Relaxed crystal structures

In2WN4 (R-3), relaxed in HSE06:
{"group": "R-3", "cell": {"a": 15.359, "c": 10.255}, "sites": [["W", "18f", 0.1931, 0.984, 0.7502], ["In", "18f", 0.1927, 0.9769, 0.4194], ["In", "18f", 0.1944, 0.983, 0.0835], ["N", "18f", 0.2158, 0.1142, 0.7503], ["N", "18f", 0.3206, 0.9975, 0.7504], ["N", "18f", 0.1262, 0.9212, 0.9014], ["N", "18f", 0.1232, 0.9149, 0.6015]]}

In4P3N9 (P21), relaxed in HSE06:
{"group": "P2_1", "cell": {"a": 5.763, "b": 4.843, "c": 15.257, "beta": 99.44}, "sites": [["In", "2a", 0.4494, 0.9988, 0.069], ["In", "2a", 0.7835, 0.9872, 0.7185], ["In", "2a", -0.0175, 0.99, 0.1691], ["In", "2a", 0.7049, 0.9864, 0.5024], ["P", "2a", 0.1087, 0.4954, 0.0505], ["P", "2a", 0.7472, 0.4928, 0.3825], ["P", "2a", 0.4505, 0.494, 0.7201], ["N", "2a", 0.0794, 0.8461, 0.0354], ["N", "2a", 0.6895, 0.8286, 0.3665], ["N", "2a", 0.4285, 0.8293, 0.6993], ["N", "2a", 0.371, 0.4222, 0.0381], ["N", "2a", 0.0231, 0.4219, 0.385], ["N", "2a", 0.729, 0.4211, 0.7337], ["N", "2a", 0.0354, 0.4213, 0.1436], ["N", "2a", 0.6601, 0.4247, 0.476], ["N", "2a", 0.3502, 0.4113, 0.81]]}

LaInN2 (Pnma), relaxed in HSE06:
{"group": "Pnma", "cell": {"a": 5.991, "b": 3.495, "c": 11.707}, "sites": [["La", "4c", 0.1117, 0.75, 0.3547], ["In", "4c", 0.6099, 0.25, 0.3934], ["N", "4c", 0.7403, 0.75, 0.4838], ["N", "4c", 0.3713, 0.25, 0.2543]]}

AcInN2 (Pnma), relaxed in HSE06:
{"group": "Pnma", "cell": {"a": 6.127, "b": 3.591, "c": 11.949}, "sites": [["Ac", "4c", 0.1124, 0.75, 0.3551], ["In", "4c", 0.6049, 0.25, 0.3933], ["N", "4c", 0.7297, 0.75, 0.4785], ["N", "4c", 0.3727, 0.25, 0.2559]]}

In4N3F3 (I213), relaxed in HSE06:
{"group": "I2_13", "cell": {"a": 10.394}, "sites": [["In", "8a", 0.273, 0.273, 0.273], ["In", "12b", 0.4822, 0, 0.25], ["In", "12b", 0.9514, 0, 0.25], ["N", "24c", 0.3873, 0.1387, 0.3809], ["F", "24c", 0.0977, 0.3222, 0.1245]]}

LaInN2 (Pna21), relaxed in HSE06:
{"group": "Pna2_1", "cell": {"a": 6.6, "b": 7.651, "c": 5.799}, "sites": [["In", "4a", 0.0749, 0.1287, 0], ["La", "4a", 0.3959, 0.1236, 0.4899], ["N", "4a", 0.4004, 0.1361, 0.9145], ["N", "4a", 0.053, 0.1113, 0.3728]]}

AcInN2 (Pna21), relaxed in HSE06:
{"group": "Pna2_1", "cell": {"a": 6.736, "b": 7.783, "c": 5.924}, "sites": [["In", "4a", 0.072, 0.1292, 0], ["Ac", "4a", 0.3888, 0.1213, 0.4883], ["N", "4a", 0.3933, 0.1416, 0.9208], ["N", "4a", 0.0419, 0.1073, 0.3635]]}

LaInN2 (Pbca), relaxed in HSE06:
{"group": "Pbca", "cell": {"a": 5.871, "b": 11.784, "c": 15.226}, "sites": [["La", "8c", 0.7519, 0.0132, 0.0616], ["La", "8c", 0.841, 0.2747, 0.1875], ["In", "8c", 0.2707, 0.0089, 0.1873], ["In", "8c", 0.3244, 0.2601, 0.0641], ["N", "8c", 0.5488, 0.3526, -0.0255], ["N", "8c", 0.0785, 0.3976, 0.0879], ["N", "8c", 0.4271, 0.9319, 0.3031], ["N", "8c", 0.4722, 0.1669, 0.1744]]}

LaInN2 (I-42d), relaxed in HSE06:
{"group": "I-42d", "cell": {"a": 5.338, "c": 10.326}, "sites": [["In", "4a", 0, 0, 0], ["La", "4b", 0, 0, 0.5], ["N", "8d", 0.2166, 0.25, 0.125]]}

LaInN2 (Pmc21), relaxed in HSE06:
{"group": "Pmc2_1", "cell": {"a": 3.813, "b": 6.69, "c": 5.761}, "sites": [["In", "2a", 0, 0.3341, 0], ["La", "2b", 0.5, 0.1875, 0.4902], ["N", "2a", 0, 0.3649, 0.3732], ["N", "2b", 0.5, 0.1735, 0.9213]]}

LaInN2 (Pna21), relaxed in HSEsol:
{"group": "Pna2_1", "cell": {"a": 6.559, "b": 7.616, "c": 5.724}, "sites": [["In", "4a", 0.075, 0.129, 0], ["La", "4a", 0.3952, 0.1234, 0.4893], ["N", "4a", 0.4002, 0.1363, 0.9176], ["N", "4a", 0.0515, 0.111, 0.3744]]}
